Relaxed surfaces of CaWO4 (I41/a)

Miller indices refer to the conventional cell with roughly a = 5.2 Å, c = 11.4 Å. A slab's termination, or an adsorbate's site, needn't be the most stable one. Unless it was free, the lattice is the bulk crystal's, which may come from another functional.

A (110) slab (6 Ca, 24 O and 6 W atoms), relaxed in r2SCAN:
36
Lattice="6.7749 0 0 -2.7175 6.206 0 0 0 27.2155" pbc="T T F"
O 1.087 2.479 7.658
O 0.467 4.967 8.688
W 0.309 3.211 8.999
Ca 4.966 0.243 9.119
O 5.371 2.53 9.147
O 0.516 0.283 9.442
O 3.241 0.811 10.484
O 1.351 2.903 10.459
W 1.636 0.036 10.779
Ca 3.732 3.1 10.884
O -1.027 4.476 11.115
O 2.892 5.361 11.177
O 0.995 0.777 12.279
O 5.063 1.738 12.331
Ca 0.351 3.11 12.654
W 2.356 6.188 12.673
O 0.736 5.538 13.029
O 2.732 3.387 13.079
O 3.354 5.922 14.137
O -1.424 3.771 14.186
W 3.73 3.121 14.543
Ca -1.04 6.199 14.561
O 3.741 1.365 14.885
O 1.034 2.326 14.936
O 3.195 3.948 16.039
O 0.338 4.833 16.1
Ca 5.071 0.003 16.331
W 0.392 3.067 16.437
O 5.562 2.292 16.732
O 0.678 0.2 16.757
O 1.513 2.82 17.774
O 3.433 0.573 18.068
Ca 3.838 2.86 18.096
W -0.998 6.098 18.216
O -1.156 4.342 18.528
O 0.942 0.624 19.557
